Relaxed crystal structures

MoBe2C2 (P63/mmc), relaxed in r2SCANh:
{"group": "P6_3/mmc", "cell": {"a": 2.985, "c": 10.369}, "sites": [["Mo", "2b", 0, 0, 0.25], ["C", "4f", "1/3", "2/3", 0.1167], ["Be", "4f", "1/3", "2/3", 0.9372]]}

MoSiC2 (R3m), relaxed in r2SCAN:
{"group": "R3m", "cell": {"a": 2.978, "c": 16.17}, "sites": [["Mo", "3a", 0, 0, 0], ["Si", "3a", 0, 0, 0.478], ["C", "3a", 0, 0, 0.5897], ["C", "3a", 0, 0, 0.7633]]}

BeMo2CN2 (R3m), relaxed in r2SCAN:
{"group": "R3m", "cell": {"a": 2.873, "c": 23.561}, "sites": [["Mo", "3a", 0, 0, 0.0599], ["Mo", "3a", 0, 0, 0.9405], ["Be", "3a", 0, 0, 0.4863], ["N", "3a", 0, 0, 0.5547], ["C", "3a", 0, 0, 0.669], ["N", "3a", 0, 0, 0.7857]]}

Be2Mo2BN5 (R3m), relaxed in r2SCAN:
{"group": "R3m", "cell": {"a": 2.789, "c": 36.578}, "sites": [["Mo", "3a", 0, 0, 0], ["Mo", "3a", 0, 0, 0.1948], ["Be", "3a", 0, 0, 0.3934], ["Be", "3a", 0, 0, 0.5881], ["B", "3a", 0, 0, 0.7851], ["N", "3a", 0, 0, 0.705], ["N", "3a", 0, 0, 0.4386], ["N", "3a", 0, 0, 0.827], ["N", "3a", 0, 0, 0.8998], ["N", "3a", 0, 0, 0.6324]]}

TiMo2Be2C4 (R-3m), relaxed in r2SCAN:
{"group": "R-3m", "cell": {"a": 3.004, "c": 30.98}, "sites": [["Ti", "3a", 0, 0, 0], ["Mo", "6c", 0, 0, 0.4159], ["Be", "6c", 0, 0, 0.1455], ["C", "6c", 0, 0, 0.2923], ["C", "6c", 0, 0, 0.2056]]}

ZrMo2Be2C4 (R-3m), relaxed in r2SCAN:
{"group": "R-3m", "cell": {"a": 3.077, "c": 31.597}, "sites": [["Zr", "3a", 0, 0, 0], ["Mo", "6c", 0, 0, 0.4181], ["Be", "6c", 0, 0, 0.146], ["C", "6c", 0, 0, 0.288], ["C", "6c", 0, 0, 0.2045]]}

Be3WMo2N6 (P3m1), relaxed in r2SCAN:
{"group": "P3m1", "cell": {"a": 2.842, "c": 15.126}, "sites": [["Mo", "1a", 0, 0, 0], ["Mo", "1c", "2/3", "1/3", 0.3329], ["W", "1b", "1/3", "2/3", 0.666], ["Be", "1a", 0, 0, 0.4765], ["Be", "1c", "2/3", "1/3", 0.8108], ["Be", "1b", "1/3", "2/3", 0.1436], ["N", "1a", 0, 0, 0.5839], ["N", "1a", 0, 0, 0.7591], ["N", "1c", "2/3", "1/3", 0.9181], ["N", "1c", "2/3", "1/3", 0.0922], ["N", "1b", "1/3", "2/3", 0.251], ["N", "1b", "1/3", "2/3", 0.4251]]}

Be4Mo2CN4 (R3m), relaxed in r2SCAN:
{"group": "R3m", "cell": {"a": 2.872, "c": 37.745}, "sites": [["Mo", "3a", 0, 0, 0], ["Mo", "3a", 0, 0, 0.2002], ["Be", "3a", 0, 0, 0.391], ["Be", "3a", 0, 0, 0.7726], ["Be", "3a", 0, 0, 0.4782], ["Be", "3a", 0, 0, 0.5909], ["C", "3a", 0, 0, 0.8308], ["N", "3a", 0, 0, 0.7035], ["N", "3a", 0, 0, 0.434], ["N", "3a", 0, 0, 0.904], ["N", "3a", 0, 0, 0.6341]]}

Be3WMo2N6 (P63cm), relaxed in r2SCAN:
{"group": "P6_3cm", "cell": {"a": 4.929, "c": 10.055}, "sites": [["W", "2a", 0, 0, 0], ["Mo", "4b", "1/3", "2/3", 0.0013], ["N", "6c", 0.331, 0, 0.1399], ["N", "6c", 0.3304, 0, 0.8781], ["Be", "6c", 0.6654, 0, 0.2174]]}

Be3WMo2N6 (Cm), relaxed in r2SCAN:
{"group": "Cm", "cell": {"a": 5.04, "b": 8.725, "c": 4.973, "beta": 89.97}, "sites": [["W", "2a", 0.305, 0, 0], ["Mo", "4b", 0.8663, 0.1448, 0.0013], ["N", "2a", 0.0165, 0, 0.3096], ["N", "4b", 0.0118, 0.3344, 0.2751], ["N", "2a", 0.675, 0, 0.7623], ["N", "4b", 0.1842, 0.1666, 0.7621], ["Be", "2a", 0.6602, 0, 0.4313], ["Be", "4b", 0.1898, 0.1774, 0.4318]]}
